Relaxed structures from a DFT study of an O vacancy holding one H in amorphous InGaZnO4 of low density (4.75 g/cm³)

They can include metastable forms and reference structures, such as a clean host or a free molecule. Learned potentials proposed many of the starting structures, and made any amorphous part.

A periodic cell (24 Ga, 1 H, 24 In, 95 O and 24 Zn atoms, charge +1), relaxed in r2SCAN:
168
Lattice="13.7055 0 0 0 13.7055 0 0 0 13.7055" pbc="T T T"
O 7.522 8.227 0.118
Zn 12.055 11.569 0.073
O 2.361 12.796 0.14
O 13.26 1.004 0.315
Ga 7.641 6.382 0.263
Ga 3.143 8.146 0.321
O 4.878 7.748 0.541
Zn 0.605 10.169 0.695
Ga 10.311 7.547 0.754
O 5.617 10.425 0.786
O 10.335 11.817 0.846
O 8.29 0.548 0.94
O 6.338 5.223 0.87
O 11.751 6.369 0.902
In 3.811 11.353 0.876
In 10.434 4.452 1.078
In 0.05 6.778 1.095
O 9.179 6.138 1.174
O 2.13 6.928 1.238
O 2.449 9.753 1.162
In 1.088 0.085 1.384
O 13.556 11.933 1.405
Ga 6.329 8.863 1.453
Zn 4.04 2.045 1.578
Zn 12.279 1.889 1.713
O 5.861 2.224 1.692
O 8.913 3.227 1.944
Zn 5.002 6.299 1.866
Zn 7.021 3.812 2.038
O 10.608 8.811 1.977
O 12.003 3.703 2.116
O 13.579 8.74 2.089
O 2.338 1.672 2.15
In 9.661 10.616 2.293
Ga 9.086 1.444 2.388
O 7.699 9.893 2.434
O 10.833 0.936 2.723
O 3.906 12.175 2.773
O 3.786 5.202 2.874
O 0.492 5.704 2.911
O 5.914 7.756 2.929
Ga 2.274 6.187 3.025
Zn 1.682 9.021 2.975
Ga 12.045 8.759 3.189
O 13.313 1.806 3.539
In 13.311 11.782 3.479
O 1.239 13.296 3.505
O 11.634 10.538 3.649
O 6.467 4.123 3.837
In 13.209 4.059 3.753
Ga 2.502 11.966 3.937
O 8.238 1.047 4
O 2.59 7.731 3.98
O 1.287 10.615 3.987
In 1.679 1.595 4.158
Ga 7.471 10.361 4.175
O 9.058 11.443 4.157
Zn 5.054 12.844 4.208
Ga 11.839 0.944 4.305
Zn 4.859 4.895 4.449
O 11.803 7.787 4.631
O 5.416 0.957 4.739
O 1.308 3.575 4.733
Ga 5.727 7.993 4.733
O 12.233 12.936 4.804
In 6.976 2.52 4.899
O 6.505 11.795 4.879
Zn 10.8 11.64 5.081
In 8.11 13.113 5.222
O 12.003 4.708 5.333
O 7.156 9.047 5.363
O 3.362 12.524 5.421
O 4.512 9.146 5.548
O 5.558 6.4 5.606
O 11.376 1.733 5.872
In 12.773 6.613 5.891
O 2.735 1.779 6.115
O 3.773 4.521 6.067
In 2.644 8.395 6.06
O 8.496 3.063 6.232
O 1.055 7.022 6.218
Ga 4.539 1.279 6.303
Ga 2.222 3.624 6.324
In 10.488 3.59 6.256
O 9.866 12.626 6.48
Zn 5.946 10.057 6.619
O 5.86 2.525 6.851
Ga 4.527 5.925 7.032
Ga 3.101 11.674 7.027
Zn 10.85 0.472 7.248
O 2.045 10.114 7.183
O 7.376 13.573 7.221
Zn 7.898 1.732 7.63
O 4.755 11.204 7.634
O 4.516 0.142 7.735
O 3.318 7.109 7.705
O 1.358 4.164 7.833
O 7.271 10.851 7.94
Zn 8.755 12.072 7.924
O 10.331 4.834 7.961
O 12.878 6.463 7.974
Ga 5.947 12.558 8
In 1.328 6.275 8.166
O 9.769 1.788 8.252
O 2.016 12.575 8.269
Ga 5.588 3.3 8.495
O 5.208 5.097 8.558
In 2.78 0.752 8.833
Zn 9.123 3.724 8.901
Ga 11.666 5.598 8.998
O 11.53 13.444 8.968
Zn 0.272 3.22 9.128
In 1.426 10.721 9.145
O 0.86 1.427 9.232
O 4.079 2.499 9.244
O 7.255 2.892 9.335
Zn 13.348 0.043 9.662
Zn 7.574 10.294 9.775
O 6.165 12.6 9.849
O 12.589 4.253 9.906
O 8.938 11.949 9.863
Zn 10.443 1.234 9.986
O 2.05 6.175 10.132
In 4.055 5.684 10.236
O 0.631 9.055 10.22
O 3.232 10.754 10.233
O 13.389 11.718 10.17
In 11.021 11.898 10.273
O 11.119 6.752 10.358
O 8.538 8.706 10.423
O 11.327 9.852 10.605
Zn 4.448 12.161 10.586
O 9.631 3.173 10.658
O 5.157 7.369 10.673
O 3.428 0.269 10.874
Ga 10.251 8.345 10.888
In 4.149 9.117 10.941
Ga 7.592 13.156 10.868
O 12.195 1.496 11.04
Ga 13.127 10.054 11.142
In 4.634 2.12 11.211
Ga 8.021 2.391 11.17
O 9.001 0.656 11.265
Zn 11.49 3.367 11.253
Zn 1.276 7.504 11.35
O 6.153 9.885 11.255
O 6.488 1.075 11.505
O 4.677 4.187 11.551
In 6.997 7.94 11.638
O 7.492 6.021 12.158
In 11.854 6.205 12.299
O 2.735 8.43 12.283
O 11.345 12.741 12.25
O 7.757 12.233 12.46
Zn 6.212 4.613 12.583
O 4.623 12.122 12.646
Ga 12.003 0.786 12.691
O 0.048 6.857 12.671
O 10.459 7.84 12.663
Ga 3.506 13.599 12.693
O 7.463 3.136 12.761
O 11.254 4.319 12.858
O 13.126 10.214 12.938
Zn 6.344 11.058 12.859
O 4.295 1.461 13.268
In 9.408 13.169 13.278
H 10.691 1.301 13.505
In 6.628 1.435 13.677

A periodic cell (24 Ga, 1 H, 24 In, 95 O and 24 Zn atoms, charge +1), relaxed in HSE06:
168
Lattice="13.7055 0 0 0 13.7055 0 0 0 13.7055" pbc="T T T"
Zn 12.044 11.557 0.032
O 7.499 8.238 0.122
O 2.366 12.797 0.148
O 13.241 1.029 0.315
Ga 7.641 6.402 0.287
Ga 3.135 8.162 0.337
O 4.865 7.79 0.592
Zn 0.591 10.196 0.69
Ga 10.326 7.567 0.767
O 5.63 10.457 0.827
O 10.316 11.786 0.805
O 8.286 0.548 0.949
O 6.344 5.243 0.889
O 11.759 6.398 0.914
In 3.817 11.356 0.895
In 10.414 4.476 1.092
In 0.052 6.794 1.102
O 2.442 9.775 1.147
O 9.187 6.168 1.183
In 1.078 0.105 1.344
O 2.121 6.955 1.254
O 13.533 11.96 1.378
Zn 4.004 2.074 1.499
Ga 6.332 8.88 1.475
O 5.831 2.242 1.64
Zn 12.266 1.917 1.723
O 8.903 3.232 1.936
Zn 5.012 6.326 1.889
O 10.598 8.817 2.008
O 2.305 1.705 2.102
O 11.978 3.735 2.122
Zn 6.999 3.808 2.053
O 13.564 8.757 2.084
In 9.663 10.629 2.288
Ga 9.078 1.456 2.394
O 7.718 9.892 2.445
O 10.824 0.965 2.737
O 3.881 12.2 2.772
O 3.782 5.255 2.907
O 0.491 5.72 2.9
Ga 2.264 6.224 3.039
O 5.943 7.766 2.958
Zn 1.654 9.065 2.981
Ga 12.045 8.792 3.204
In 13.284 11.836 3.445
O 1.213 13.352 3.463
O 13.282 1.858 3.551
O 11.633 10.577 3.625
In 13.183 4.107 3.748
O 6.449 4.074 3.858
O 1.252 10.682 3.947
Ga 2.464 12.028 3.918
O 8.25 1.06 4.02
O 2.537 7.77 3.998
In 1.652 1.657 4.096
O 9.065 11.452 4.147
Ga 7.495 10.349 4.184
Zn 5.049 12.818 4.214
Ga 11.826 0.98 4.319
Zn 4.858 4.885 4.465
O 1.274 3.613 4.72
O 11.853 7.879 4.691
O 5.462 0.918 4.763
Ga 5.785 7.958 4.769
O 12.225 12.968 4.793
In 6.989 2.51 4.942
O 6.519 11.781 4.858
Zn 10.801 11.657 5.081
In 8.093 13.111 5.207
O 11.973 4.768 5.311
O 7.191 9.044 5.378
O 3.33 12.527 5.414
O 5.604 6.364 5.637
O 4.547 9.066 5.603
O 11.36 1.768 5.885
In 12.771 6.65 5.924
O 2.742 1.805 6.003
O 3.748 4.538 6.071
In 2.658 8.364 6.08
In 10.485 3.631 6.235
O 1.057 7.01 6.248
Ga 4.518 1.276 6.272
O 8.507 3.059 6.271
Ga 2.204 3.627 6.298
O 9.841 12.635 6.473
Zn 5.948 10.026 6.65
O 5.827 2.523 6.846
Ga 4.541 5.91 7.044
Ga 3.079 11.688 7.019
O 2.062 10.102 7.169
O 7.356 13.558 7.209
Zn 10.838 0.474 7.251
O 4.747 11.235 7.595
O 4.478 0.151 7.717
Zn 7.899 1.702 7.661
O 3.32 7.08 7.708
O 1.339 4.125 7.822
Zn 8.73 12.056 7.913
O 10.346 4.828 7.957
O 12.888 6.457 7.99
O 7.255 10.83 7.961
Ga 5.927 12.572 7.997
In 1.34 6.225 8.169
O 9.757 1.737 8.295
O 1.986 12.55 8.297
Ga 5.577 3.273 8.499
O 5.197 5.068 8.57
In 2.801 0.727 8.871
Zn 9.132 3.703 8.883
O 11.591 13.403 8.943
Ga 11.675 5.591 9.009
Zn 0.245 3.162 9.121
In 1.483 10.627 9.138
O 0.861 1.366 9.174
O 4.087 2.47 9.277
O 7.238 2.853 9.327
Zn 13.498 13.524 9.395
Zn 7.598 10.278 9.784
O 6.168 12.618 9.841
O 12.583 4.236 9.897
O 8.958 11.945 9.853
Zn 10.486 1.23 10.006
O 2.082 6.137 10.125
O 13.439 11.629 10.089
O 0.655 9.002 10.226
O 3.283 10.694 10.205
In 4.079 5.668 10.254
In 11.033 11.895 10.258
O 11.136 6.75 10.375
O 8.553 8.687 10.429
O 11.337 9.851 10.586
Zn 4.466 12.128 10.602
O 9.601 3.208 10.653
O 5.183 7.349 10.679
O 3.44 0.235 10.873
Ga 10.268 8.343 10.89
Ga 7.599 13.151 10.87
In 4.181 9.085 10.972
O 12.125 1.575 11.087
Ga 13.142 10.018 11.108
In 4.646 2.114 11.23
Ga 8.023 2.387 11.156
O 8.991 0.66 11.254
Zn 11.45 3.413 11.276
O 6.168 9.867 11.281
Zn 1.3 7.45 11.36
O 6.481 1.062 11.534
O 4.691 4.178 11.564
In 7.021 7.93 11.64
O 7.502 6.031 12.188
O 11.354 12.738 12.216
In 11.854 6.229 12.325
O 2.766 8.387 12.285
O 7.773 12.232 12.457
Zn 6.227 4.619 12.601
Ga 12.001 0.779 12.681
O 7.459 3.128 12.742
O 0.056 6.829 12.686
O 10.478 7.869 12.675
O 4.612 12.1 12.656
Ga 3.503 13.579 12.686
O 11.207 4.372 12.877
O 13.147 10.225 12.898
Zn 6.357 11.059 12.882
O 4.259 1.454 13.241
In 9.412 13.179 13.28
H 10.663 1.208 13.546
In 6.652 1.446 13.676

A periodic cell (24 Ga, 24 In, 96 O and 24 Zn atoms), relaxed in r2SCAN:
168
Lattice="13.7055 0 0 0 13.7055 0 0 0 13.7055" pbc="T T T"
In 6.627 1.441 0.01
O 7.544 8.208 0.149
Zn 12.057 11.58 0.064
O 13.362 1.017 0.248
O 2.388 12.804 0.202
Ga 7.662 6.363 0.278
Ga 3.151 8.147 0.341
O 4.886 7.739 0.554
Zn 0.612 10.184 0.717
Ga 10.344 7.489 0.777
O 5.629 10.405 0.764
O 10.326 11.782 0.816
O 6.349 5.224 0.892
O 11.783 6.327 0.907
In 3.835 11.355 0.894
In 10.401 4.325 1.008
O 8.13 0.45 1.092
In 0.063 6.767 1.099
O 9.21 6.069 1.154
O 2.461 9.753 1.175
O 2.139 6.926 1.257
In 1.072 0.119 1.413
O 13.553 11.933 1.421
Zn 11.97 1.729 1.511
Ga 6.338 8.855 1.462
Zn 4.019 2.088 1.606
O 5.829 2.283 1.694
Zn 5.002 6.292 1.879
O 8.88 3.187 1.985
O 10.588 8.757 2.016
O 11.945 3.56 2.073
Zn 7.019 3.818 2.081
O 13.585 8.727 2.096
O 2.345 1.675 2.2
In 9.669 10.599 2.275
Ga 9.034 1.401 2.43
O 7.698 9.885 2.445
O 10.751 0.821 2.828
O 3.957 12.106 2.816
O 3.784 5.182 2.873
O 0.489 5.641 2.895
O 5.908 7.754 2.943
Ga 2.262 6.152 3.037
Zn 1.689 8.996 2.979
Ga 12.049 8.741 3.201
O 13.327 1.726 3.508
In 13.335 11.762 3.494
O 1.278 13.255 3.516
O 11.643 10.526 3.634
In 13.182 3.949 3.663
O 6.468 4.134 3.881
O 2.588 7.7 3.988
O 1.308 10.582 4.011
Ga 2.532 11.928 3.954
O 8.209 1.057 4.076
In 1.66 1.559 4.192
Ga 7.485 10.355 4.186
O 9.07 11.429 4.156
Zn 5.073 12.843 4.238
Ga 11.867 0.907 4.303
Zn 4.841 4.887 4.458
O 1.268 3.544 4.744
O 11.865 7.795 4.669
Ga 5.719 7.993 4.746
O 5.39 0.961 4.751
O 12.274 12.901 4.847
In 6.965 2.53 4.949
O 6.521 11.781 4.916
Zn 10.814 11.632 5.069
In 8.129 13.099 5.248
O 12.008 4.648 5.278
O 7.155 9.041 5.373
O 3.374 12.508 5.443
O 5.54 6.399 5.615
O 4.506 9.151 5.557
O 11.418 1.703 5.877
In 12.814 6.523 5.855
O 2.718 1.768 6.148
O 3.737 4.529 6.065
In 2.643 8.38 6.07
O 1.086 6.97 6.215
Ga 4.524 1.273 6.318
O 8.495 3.082 6.279
In 10.513 3.545 6.275
Ga 2.193 3.614 6.325
O 9.875 12.602 6.488
Zn 5.957 10.067 6.625
O 5.825 2.539 6.853
Ga 4.514 5.912 7.04
Ga 3.119 11.66 7.046
Zn 10.89 0.439 7.241
O 2.067 10.098 7.212
O 7.398 13.576 7.254
Zn 7.946 1.722 7.662
O 3.324 7.107 7.725
O 4.775 11.202 7.658
O 4.535 0.141 7.758
O 1.355 4.147 7.852
O 10.352 4.845 7.945
Zn 8.776 12.06 7.946
O 12.895 6.435 7.954
O 7.283 10.848 7.961
Ga 5.965 12.559 8.032
O 9.84 1.817 8.222
In 1.337 6.256 8.181
O 2.04 12.567 8.284
Ga 5.593 3.289 8.51
O 5.209 5.09 8.563
In 2.794 0.746 8.855
Zn 9.126 3.752 8.887
Ga 11.681 5.596 9
O 11.535 13.395 8.955
Zn 0.261 3.197 9.144
O 0.867 1.409 9.219
In 1.459 10.721 9.175
O 4.088 2.492 9.272
O 7.265 2.879 9.327
Zn 13.352 0.021 9.649
Zn 7.592 10.298 9.804
O 12.596 4.253 9.916
O 8.944 11.926 9.881
O 6.189 12.607 9.882
Zn 10.471 1.236 9.956
O 2.074 6.171 10.145
O 0.653 9.053 10.237
O 13.433 11.711 10.175
In 4.086 5.71 10.25
O 3.262 10.773 10.275
In 11.014 11.895 10.313
O 11.15 6.766 10.355
O 8.559 8.703 10.445
O 9.623 3.229 10.642
O 11.35 9.848 10.616
Zn 4.473 12.189 10.634
O 5.191 7.398 10.678
O 3.426 0.271 10.906
Ga 10.275 8.346 10.91
Ga 7.624 13.167 10.898
O 12.222 1.496 10.966
In 4.195 9.149 10.992
O 9 0.696 11.17
In 4.642 2.126 11.241
Ga 8.048 2.399 11.182
Ga 13.148 10.062 11.154
Zn 11.476 3.341 11.255
O 6.197 9.913 11.311
Zn 1.303 7.509 11.355
O 6.487 1.087 11.546
O 4.701 4.202 11.559
In 7.025 7.953 11.674
O 7.494 6.021 12.171
O 11.403 12.734 12.229
In 11.885 6.209 12.297
O 2.764 8.426 12.297
O 7.837 12.307 12.511
Ga 12.11 0.761 12.625
Zn 6.233 4.598 12.608
O 0.079 6.859 12.675
O 10.481 7.831 12.685
O 4.662 12.166 12.686
Ga 3.503 13.619 12.735
O 7.497 3.133 12.787
O 11.256 4.344 12.819
O 13.145 10.212 12.949
Zn 6.419 11.136 12.905
O 4.272 1.495 13.288
In 9.465 13.328 13.392
O 10.693 1.338 13.651

A periodic cell (24 Ga, 1 H, 24 In, 95 O and 24 Zn atoms, charge +1), relaxed in r2SCAN:
168
Lattice="13.7055 0 0 0 13.7055 0 0 0 13.7055" pbc="T T T"
In 7.004 1.47 0.098
Zn 12.255 11.553 0.096
O 2.318 12.565 0.058
H 11.765 1.279 0.188
O 7.556 8.204 0.177
Ga 7.671 6.369 0.351
Ga 3.191 8.271 0.446
O 4.926 7.888 0.623
O 10.408 11.436 0.643
O 11.811 6.22 0.919
Ga 10.405 7.447 0.857
In 4.05 11.46 0.906
O 8.581 0.451 0.987
In 10.38 4.359 1.035
O 6.344 5.22 0.967
O 5.923 10.61 1.045
In 0.067 6.875 1.105
Zn 3.849 2.067 1.172
O 2.171 6.997 1.232
O 2.59 9.914 1.221
O 9.205 6.071 1.255
In 1.125 0.079 1.369
O 5.677 2.281 1.396
O 13.142 12.594 1.496
Ga 6.445 8.896 1.558
Zn 12.108 1.706 1.761
O 8.791 3.113 1.898
Zn 5.034 6.379 1.917
O 2.26 1.689 2.094
O 11.907 3.555 2.103
Zn 6.866 3.732 2.137
O 10.604 8.637 2.173
O 13.492 8.666 2.191
In 9.749 10.538 2.323
Ga 9.117 1.412 2.548
O 7.871 9.698 2.583
O 0.571 5.685 2.839
Zn 1.553 9.163 2.84
O 3.902 12.328 2.771
O 10.808 0.816 2.906
O 3.816 5.326 2.965
Ga 2.298 6.316 3.037
O 6.01 7.725 3.005
Ga 12.065 8.775 3.345
O 13.299 1.775 3.476
In 13.235 11.905 3.464
O 1.248 13.337 3.526
In 13.306 4.033 3.575
O 11.587 10.615 3.618
O 6.365 3.884 3.947
O 2.506 7.909 3.916
O 1.192 10.714 3.913
Ga 2.474 11.987 3.892
In 1.727 1.589 4.128
O 9.011 11.573 4.082
O 8.343 1.181 4.22
Ga 7.581 10.315 4.262
Zn 5.048 12.741 4.284
Ga 11.89 0.971 4.43
Zn 4.848 4.865 4.511
O 1.297 3.516 4.757
Ga 5.899 7.909 4.826
O 6.47 11.645 4.946
O 5.749 0.732 4.991
O 11.969 8.098 4.973
O 12.254 12.968 4.965
O 12.133 4.893 5.066
Zn 10.706 11.772 5.052
In 7.179 2.639 5.267
In 7.878 13.164 5.293
O 3.337 12.485 5.402
O 7.279 9.009 5.48
O 4.622 9.003 5.607
O 5.681 6.299 5.688
O 11.361 1.85 5.93
In 12.969 6.666 5.9
O 2.88 1.769 6.014
In 10.678 3.842 6.001
In 2.719 8.307 6.019
O 3.838 4.469 6.17
O 1.292 6.745 6.152
Ga 2.259 3.587 6.326
Ga 4.628 1.166 6.365
O 8.687 3.483 6.44
O 9.692 12.677 6.455
Zn 5.96 10.004 6.688
Ga 3.015 11.646 6.994
O 5.914 2.437 7.071
Ga 4.606 5.888 7.113
O 2.018 10.033 7.07
Zn 10.694 0.509 7.201
O 7.208 13.405 7.375
O 4.647 11.129 7.608
O 4.407 0.058 7.803
O 10.704 4.784 7.849
O 3.407 7.091 7.759
O 1.395 4.064 7.862
O 13.074 6.52 8.001
Zn 8.694 12.023 7.962
O 7.16 10.809 8.128
Zn 7.508 1.383 8.205
In 1.472 6.177 8.207
Ga 5.833 12.377 8.2
O 1.774 12.513 8.184
O 9.436 1.51 8.341
Zn 9.288 3.562 8.385
Ga 5.375 3.226 8.682
O 5.2 5.049 8.69
In 2.695 0.701 8.823
O 11.592 13.4 8.812
Zn 13.56 13.314 8.944
Ga 11.853 5.625 9.007
O 0.738 1.309 9.051
Zn 0.214 3.12 9.112
In 1.478 10.49 9.057
O 3.88 2.427 9.414
O 6.79 2.481 9.678
O 9.137 11.791 9.817
Zn 7.803 10.245 9.896
O 13.358 11.519 9.934
Zn 10.316 0.969 9.969
O 12.679 4.26 9.976
O 5.933 12.711 10.024
O 3.217 10.715 10.136
O 2.116 6.162 10.217
O 0.657 8.92 10.21
In 11.158 11.81 10.159
O 9.454 3.554 10.282
In 4.118 5.745 10.392
O 11.26 6.718 10.396
O 8.641 8.539 10.433
O 11.367 9.787 10.787
O 3.06 0.119 10.871
Zn 4.199 12.237 10.876
O 11.789 1.609 11.033
Ga 8.087 2.67 11.042
O 5.045 7.461 11.013
Ga 10.33 8.245 10.979
Zn 11.243 3.461 11.073
Ga 13.173 9.962 11.095
O 8.66 0.823 11.209
Ga 7.14 13.414 11.185
In 4.255 9.375 11.266
O 6.4 9.82 11.283
In 4.429 2.075 11.414
Zn 1.359 7.492 11.409
O 4.708 4.16 11.624
In 7.064 7.863 11.667
O 5.922 0.774 12.16
O 11.385 12.803 12.211
O 7.493 5.957 12.257
In 11.919 6.102 12.343
Ga 12.407 0.699 12.439
Ga 2.218 0.277 12.482
O 2.564 8.777 12.467
O 4.46 11.242 12.542
O 7.718 12.254 12.495
O 7.526 3.13 12.694
Zn 6.191 4.574 12.716
O 0.071 6.891 12.695
O 11.076 4.274 12.783
O 10.526 7.74 12.756
O 13.512 10.518 12.799
Zn 6.436 10.895 12.918
O 0.455 0.624 12.959
O 3.222 1.706 13.073
Zn 1.596 10.491 13.323
In 9.492 12.902 13.255

A periodic cell (24 Ga, 1 H, 24 In, 95 O and 24 Zn atoms, charge +1), relaxed in HSE06:
168
Lattice="13.7055 0 0 0 13.7055 0 0 0 13.7055" pbc="T T T"
In 7.009 1.485 0.086
Zn 12.256 11.541 0.104
O 2.335 12.583 0.057
H 11.763 1.274 0.208
O 7.542 8.209 0.174
Ga 7.675 6.382 0.352
Ga 3.191 8.274 0.445
O 4.922 7.904 0.637
O 10.405 11.42 0.67
O 11.819 6.232 0.922
Ga 10.421 7.455 0.866
In 4.046 11.448 0.909
O 8.574 0.458 0.971
In 10.374 4.372 1.043
O 6.355 5.233 0.968
O 5.917 10.617 1.046
Zn 3.833 2.084 1.146
In 0.076 6.856 1.111
O 9.215 6.083 1.24
O 2.17 7.015 1.24
O 2.585 9.915 1.208
In 1.13 0.055 1.368
O 5.668 2.285 1.362
O 13.166 12.565 1.503
Ga 6.447 8.908 1.562
Zn 12.1 1.76 1.776
O 8.786 3.107 1.877
Zn 5.049 6.395 1.919
O 2.252 1.67 2.076
Zn 6.857 3.729 2.131
O 11.872 3.596 2.153
O 10.606 8.629 2.196
O 13.487 8.617 2.228
In 9.761 10.523 2.349
Ga 9.108 1.414 2.542
O 7.873 9.717 2.579
O 0.602 5.642 2.8
Zn 1.547 9.162 2.845
O 3.891 12.324 2.761
O 10.801 0.845 2.906
O 3.828 5.347 2.968
Ga 2.303 6.318 3.032
O 6.017 7.744 3.013
Ga 12.062 8.765 3.373
O 13.288 1.8 3.476
In 13.233 11.91 3.47
O 1.241 13.355 3.528
In 13.289 4.062 3.601
O 11.606 10.608 3.628
O 6.367 3.86 3.945
O 2.484 7.9 3.932
O 1.19 10.733 3.89
Ga 2.466 12.007 3.887
In 1.713 1.612 4.097
O 9.03 11.549 4.097
O 8.326 1.171 4.21
Ga 7.587 10.313 4.263
Zn 5.048 12.739 4.273
Ga 11.886 0.984 4.425
Zn 4.862 4.86 4.508
O 1.274 3.515 4.757
Ga 5.913 7.897 4.836
O 6.49 11.659 4.911
O 12.248 12.979 4.948
O 5.751 0.725 4.99
O 11.938 8.1 5.003
O 12.131 4.914 5.097
Zn 10.717 11.762 5.07
In 7.186 2.636 5.265
In 7.881 13.161 5.289
O 3.336 12.468 5.396
O 7.279 9.013 5.48
O 4.627 8.962 5.635
O 5.705 6.286 5.694
O 11.361 1.864 5.923
O 2.892 1.784 5.952
In 10.679 3.85 6.01
In 12.928 6.692 5.957
In 2.712 8.304 6.024
O 3.823 4.486 6.149
O 1.243 6.8 6.183
Ga 4.621 1.167 6.347
Ga 2.262 3.583 6.305
O 8.694 3.485 6.42
O 9.684 12.686 6.452
Zn 5.955 9.976 6.713
Ga 3.016 11.644 6.989
O 5.903 2.439 7.053
Ga 4.608 5.883 7.102
O 2.027 10.03 7.077
Zn 10.694 0.517 7.201
O 7.207 13.4 7.373
O 4.653 11.146 7.593
O 3.397 7.073 7.735
O 4.393 0.069 7.791
O 1.408 4.066 7.844
O 10.692 4.809 7.844
O 13.073 6.508 8.035
Zn 8.691 12.005 7.954
O 7.152 10.804 8.136
Zn 7.522 1.379 8.194
In 1.474 6.168 8.198
Ga 5.834 12.381 8.201
O 1.787 12.496 8.194
O 9.447 1.532 8.332
Zn 9.29 3.583 8.392
Ga 5.374 3.217 8.67
O 5.175 5.037 8.682
O 11.593 13.397 8.819
In 2.708 0.677 8.85
Zn 13.565 13.309 8.927
O 0.76 1.297 9.035
Ga 11.847 5.609 9.026
Zn 0.234 3.114 9.092
In 1.496 10.478 9.058
O 3.902 2.402 9.43
O 6.815 2.516 9.638
O 9.171 11.75 9.793
Zn 7.818 10.226 9.892
O 13.356 11.511 9.923
Zn 10.308 0.977 9.968
O 12.671 4.227 9.957
O 5.922 12.718 10.024
O 3.234 10.685 10.128
O 2.134 6.166 10.199
O 0.668 8.93 10.216
In 11.169 11.804 10.154
O 9.47 3.548 10.292
In 4.126 5.75 10.384
O 11.263 6.702 10.42
O 8.65 8.52 10.442
O 11.376 9.78 10.775
O 3.044 0.096 10.882
Zn 4.19 12.22 10.883
Ga 8.085 2.674 11.021
O 5.056 7.46 10.994
Ga 10.341 8.239 10.984
O 11.768 1.595 11.064
Zn 11.255 3.455 11.102
Ga 13.176 9.966 11.084
O 8.625 0.83 11.162
Ga 7.114 13.432 11.191
In 4.267 9.363 11.267
O 6.405 9.807 11.29
In 4.421 2.105 11.427
Zn 1.355 7.477 11.407
O 4.706 4.18 11.625
In 7.067 7.86 11.661
O 5.909 0.801 12.161
O 11.357 12.799 12.231
O 7.496 5.971 12.263
In 11.921 6.111 12.365
Ga 2.205 0.29 12.483
Ga 12.393 0.685 12.458
O 2.581 8.763 12.46
O 4.451 11.22 12.549
O 7.711 12.274 12.494
O 7.513 3.126 12.668
Zn 6.199 4.585 12.715
O 0.083 6.856 12.706
O 11.094 4.286 12.808
O 10.549 7.759 12.768
O 13.517 10.518 12.787
Zn 6.434 10.897 12.916
O 0.443 0.606 12.968
O 3.192 1.738 13.047
Zn 1.606 10.481 13.301
In 9.478 12.864 13.29
